Relaxed structures: amorphous C90B5N5 at 3.057 g/cm³

A learned potential made each cell by melting and quenching, and DFT then relaxed it at 0 K.

A cell of the glass, at a fixed density (5 B, 90 C and 5 N atoms), relaxed in r2SCAN+rVV10:
100
Lattice="8.6827 0 0 0 8.6827 0 0 0 8.6827" pbc="T T T"
C 3.24 2.59 0.045
C 7.954 3.259 0.167
C 3.929 3.686 0.356
C 7.532 5.901 0.526
C 0.729 3.685 0.555
C 7.326 0.897 0.727
C 0.347 6.238 0.778
C 5.268 6.488 0.775
C 6.705 7.09 0.793
C 1.557 8.358 0.813
C 5.813 1.357 1.015
C 1.191 2.317 0.994
C 6.807 3.6 0.953
C 2.645 1.967 1.25
C 5.767 2.83 1.275
C 2.593 0.476 1.491
C 0.769 4.948 1.479
C 7.016 4.897 1.516
N 4.088 7.065 1.494
C 1.064 7.337 1.498
C 4.47 3.553 1.728
B 4.007 8.477 1.83
C 5.818 5.656 1.969
C 8.166 1.036 2.111
B 3.446 5.881 2.063
C 0.452 1.997 2.235
C 5.347 0.636 2.285
C 2.05 5.089 2.309
C 3.302 2.746 2.403
C 6.67 6.927 2.42
C 4.678 4.888 2.501
C 8.211 4.911 2.507
C 2.416 0.002 2.873
C 1.566 7.453 2.921
C 2.31 3.772 2.969
C 6.327 8.274 3.003
C 7.892 6.309 3.192
C 7.762 0.266 3.319
C 0.978 2.941 3.433
C 2.144 6.147 3.427
C 5.235 1.711 3.535
N 6.062 2.934 3.508
C 3.718 1.953 3.704
C 8.38 3.874 3.698
B 0.237 7.755 3.757
C 3.104 0.592 3.874
C 7.261 2.743 3.923
C 4.499 4.747 3.914
C 3.09 4.179 4.197
N 5.657 8.246 4.244
C 7.404 1.285 4.483
C 5.882 0.926 4.624
C 2.743 5.588 4.605
C 7.891 5.946 4.586
C 1.477 2.446 4.797
C 2.961 2.876 4.914
N 8.419 4.765 4.873
C 5.051 5.604 5.085
C 3.098 0.072 5.171
B 5.757 7.202 5.238
N 0.76 7.881 5.279
C 7.327 6.903 5.66
C 8.142 1.118 5.844
C 0.807 1.902 5.849
C 1.94 8.343 5.767
C 5.252 1.312 5.886
C 3.751 5.679 5.875
C 6.003 5.043 6.091
C 4.158 0.34 6.162
C 4.974 2.726 6.208
C 8.298 8.113 6.15
C 3.551 3.059 6.31
C 6.019 3.659 6.358
C 6.941 5.875 6.631
C 5.002 7.774 6.564
C 7.253 3.217 6.714
C 3.337 4.488 6.789
C 7.349 1.79 7.03
C 4.037 6.723 7.03
C 6.053 1.126 7.077
C 1.361 2.316 7.224
C 1.93 4.796 7.18
C 2.65 7.097 7.349
C 2.257 8.475 7.322
C 3.464 0.757 7.433
C 2.876 2.171 7.368
C 1.654 6.117 7.38
C 8.153 4.04 7.533
C 0.993 3.776 7.623
C 5.901 8.474 7.642
C 7.832 5.511 7.732
C 8.538 7.908 7.705
C 0.348 6.455 7.928
C 4.115 4.684 8.088
C 1.058 0.072 8.192
C 4.63 5.909 8.196
B 4.958 0.838 8.37
C 0.758 1.54 8.368
C 7.989 1.812 8.416
C 7.149 8.22 8.572

A cell of the glass, at a fixed density (5 B, 90 C and 5 N atoms), relaxed in r2SCAN+rVV10:
100
Lattice="8.6827 0 0 0 8.6827 0 0 0 8.6827" pbc="T T T"
C 1.684 1.165 0.259
C 6.667 2.398 0.259
C 8.047 6.071 0.335
C 1.587 7.125 0.437
C 6.583 6.061 0.49
C 0.093 7.211 0.494
C 2.917 4.21 0.685
C 3.568 2.727 0.822
C 8.066 8.401 0.85
B 0.286 0.954 0.949
C 8.079 2.337 0.9
C 4.056 5.182 0.85
C 8.611 3.76 0.994
C 6.329 4.627 0.989
C 2.522 1.759 1.154
C 4.444 7.558 1.187
C 6.718 8.388 1.307
C 5.978 7.118 1.373
C 2.159 6.979 1.645
C 6.008 2.113 1.678
C 3.576 6.439 1.671
C 5.856 0.673 1.832
C 5.093 4.519 1.761
N 7.409 4.137 1.937
C 2.103 4.413 1.925
B 4.729 2.954 2.037
C 0.941 3.795 2.01
C 7.323 2.605 2.198
C 4.616 8.668 2.384
C 1.058 0.467 2.61
C 2.269 1.414 2.628
C 5.993 6.69 2.854
C 1.654 7.698 2.881
C 5.233 5.351 3.007
C 3.808 5.874 3.086
C 3.412 0.578 3.292
C 2.651 4.884 3.271
C 8.637 0.869 3.431
C 0.591 3.248 3.371
C 7.335 6.388 3.352
C 8.065 2.254 3.464
C 7.525 4.962 3.544
C 5.122 7.783 3.536
C 1.871 2.478 3.658
N 4.46 2.725 3.734
C 8.13 7.303 3.887
C 2.785 7.942 3.943
C 7.786 0.012 4.047
C 0.867 7.008 3.966
C 3.964 6.982 4.033
C 6.091 4.673 4.122
C 1.401 5.525 4.115
B 3.243 3.643 4.158
C 0.235 4.465 4.201
C 4.156 1.292 4.397
C 6.874 2.127 4.471
C 6.664 0.763 4.58
B 5.702 3.2 4.607
C 5.325 0.122 4.758
C 2.172 2.285 4.968
C 1.8 7.566 5.2
C 4.425 6.498 5.431
N 3.221 1.57 5.502
C 5.7 5.269 5.538
C 1.881 6.005 5.504
C 0.304 4.031 5.697
C 3.538 4.169 5.717
C 1.416 3.039 5.991
C 5.013 3.94 6.038
C 3.261 5.65 5.989
C 4.938 7.851 6.02
C 0.691 5.388 6.405
C 7.887 3.32 6.46
C 8.13 6.24 6.458
N 8.334 7.514 6.642
C 0.874 1.891 6.74
C 6.79 5.51 6.689
C 8.23 1.926 6.783
C 2.604 3.497 6.755
B 1.905 8.187 6.754
C 3.103 2.104 7.046
C 7.267 8.239 6.997
C 7.343 0.907 7.207
C 5.927 7.618 7.185
C 1.918 1.129 7.436
C 7.282 4.21 7.378
C 4.704 8.464 7.434
C 3.217 5.735 7.469
C 4.984 3.793 7.62
C 5.025 1.174 7.825
N 1.037 5.031 7.781
C 5.911 6.187 7.763
C 2.359 4.521 7.919
C 6.316 1.436 7.952
C 2.602 7.194 7.961
C 4.176 2.386 8.055
C 4.538 5.328 8.071
C 6.315 3.738 8.399
C 3.858 7.88 8.488
C 8.599 4.791 8.551

A cell of the glass, at a fixed density (5 B, 90 C and 5 N atoms), relaxed in r2SCAN+rVV10:
100
Lattice="8.6827 0 0 0 8.6827 0 0 0 8.6827" pbc="T T T"
C 5.774 0.879 0.026
C 8.022 1.94 0.204
C 0.652 6.171 0.343
C 5.348 6.329 0.294
C 7.477 7.677 0.337
C 3.435 3.867 0.358
N 1.86 6.726 0.43
C 1.823 8.263 0.371
C 4.439 2.764 0.539
C 5.851 3.26 0.453
C 1.937 3.654 0.513
C 3.117 0.256 0.61
C 6.547 1.921 0.683
C 7.416 5.088 1.007
N 4.053 6.331 0.983
C 6.682 6.498 1.072
C 0.011 1.267 1.339
C 0.881 0.035 1.443
C 8.105 8.508 1.456
C 6.329 4.168 1.563
B 3.784 4.819 1.572
C 0.184 5.34 1.567
C 3.67 0.704 1.908
C 4.462 1.992 1.931
C 1.311 4.168 1.903
C 6.011 1.82 2.174
C 5.136 4.763 2.318
C 3.948 6.854 2.387
C 6.475 6.674 2.557
C 0.053 1.868 2.741
C 6.514 3.188 2.659
C 2.628 4.769 2.694
C 0.203 6.282 2.814
C 4.002 8.228 2.841
C 1.364 8.505 2.887
C 2.722 0.364 3.001
C 0.735 3.171 2.966
C 5.179 6.149 3.003
B 7.579 8.591 2.994
C 1.396 6.964 3.05
C 2.712 6.232 3.19
C 6.335 0.83 3.281
N 4.147 2.773 3.296
C 7.841 3.024 3.298
C 5.266 3.755 3.379
C 7.575 6.709 3.423
C 0.231 0.642 3.647
C 2.975 3.741 3.837
C 1.676 3.106 4.228
C 3.036 0.85 4.345
C 5.724 1.17 4.447
C 4.289 1.763 4.407
C 4.927 5.931 4.51
B 3.851 8.109 4.541
C 3.411 6.507 4.632
C 7.491 3.165 4.681
C 5.19 4.383 4.746
C 7.241 6.535 4.886
C 1.926 1.696 4.957
C 0.483 1.181 5.114
C 3.86 3.906 5.304
C 6.423 3.741 5.355
C 5.849 6.749 5.441
C 8.519 2.684 5.549
C 0.992 3.768 5.492
C 0.571 5.271 5.641
C 4.01 2.465 5.739
C 5.007 8.103 5.669
C 7.905 5.742 5.771
C 5.835 0.727 5.918
C 2.754 6.136 5.993
C 1.305 6.325 6.093
C 2.582 2.09 6.251
B 0.013 0.257 6.391
C 3.098 4.59 6.457
C 5.156 2.023 6.662
C 6.336 3.118 6.71
C 1.937 3.524 6.672
C 7.016 0.367 6.889
C 7.847 2.64 6.863
C 6.013 6.231 6.945
C 0.672 7.559 6.91
C 4.423 7.622 6.931
N 3.345 6.947 7.091
C 2.475 0.932 7.191
C 7.502 5.843 7.225
C 7.975 1.315 7.444
C 1.533 8.605 7.568
C 3.714 4.815 7.839
C 5.224 5.184 7.835
C 6.147 4.009 7.917
C 5.489 7.337 7.859
C 1.229 3.551 8.043
C 8.434 6.864 8.021
C 4.639 1.633 8.131
C 8.424 3.373 8.068
C 6.436 8.399 8.132
N 3.416 0.908 8.162
C 7.495 4.608 8.204
B 3.105 6.232 8.452
